Relaxed crystal structures

BaMg2N2 (P-3m1), relaxed in PBE:
{"group": "P-3m1", "cell": {"a": 3.712, "c": 6.722}, "sites": [["Ba", "1a", 0, 0, 0], ["Mg", "2d", "1/3", "2/3", 0.6235], ["N", "2d", "1/3", "2/3", 0.2924]]}

BaMgBeP2 (P3m1), relaxed in r2SCAN:
{"group": "P3m1", "cell": {"a": 4.182, "c": 7.394}, "sites": [["Ba", "1a", 0, 0, 0], ["Mg", "1b", "1/3", "2/3", 0.6069], ["Be", "1c", "2/3", "1/3", 0.3828], ["P", "1b", "1/3", "2/3", 0.2742], ["P", "1c", "2/3", "1/3", 0.695]]}

CaMgBeP2 (P3m1), relaxed in r2SCAN:
{"group": "P3m1", "cell": {"a": 4.021, "c": 6.777}, "sites": [["Ca", "1a", 0, 0, 0], ["Mg", "1b", "1/3", "2/3", 0.6213], ["Be", "1c", "2/3", "1/3", 0.3718], ["P", "1b", "1/3", "2/3", 0.2601], ["P", "1c", "2/3", "1/3", 0.7298]]}

BaBeAsH (P3m1), relaxed in r2SCAN:
{"group": "P3m1", "cell": {"a": 4.129, "c": 5.018}, "sites": [["Ba", "1a", 0, 0, 0], ["As", "1b", "1/3", "2/3", 0.4738], ["Be", "1c", "2/3", "1/3", 0.5602], ["H", "1c", "2/3", "1/3", 0.849]]}

BaBePH (P3m1), relaxed in r2SCAN:
{"group": "P3m1", "cell": {"a": 4.021, "c": 4.974}, "sites": [["Ba", "1a", 0, 0, 0], ["P", "1b", "1/3", "2/3", 0.4737], ["Be", "1c", "2/3", "1/3", 0.5502], ["H", "1c", "2/3", "1/3", 0.8415]]}
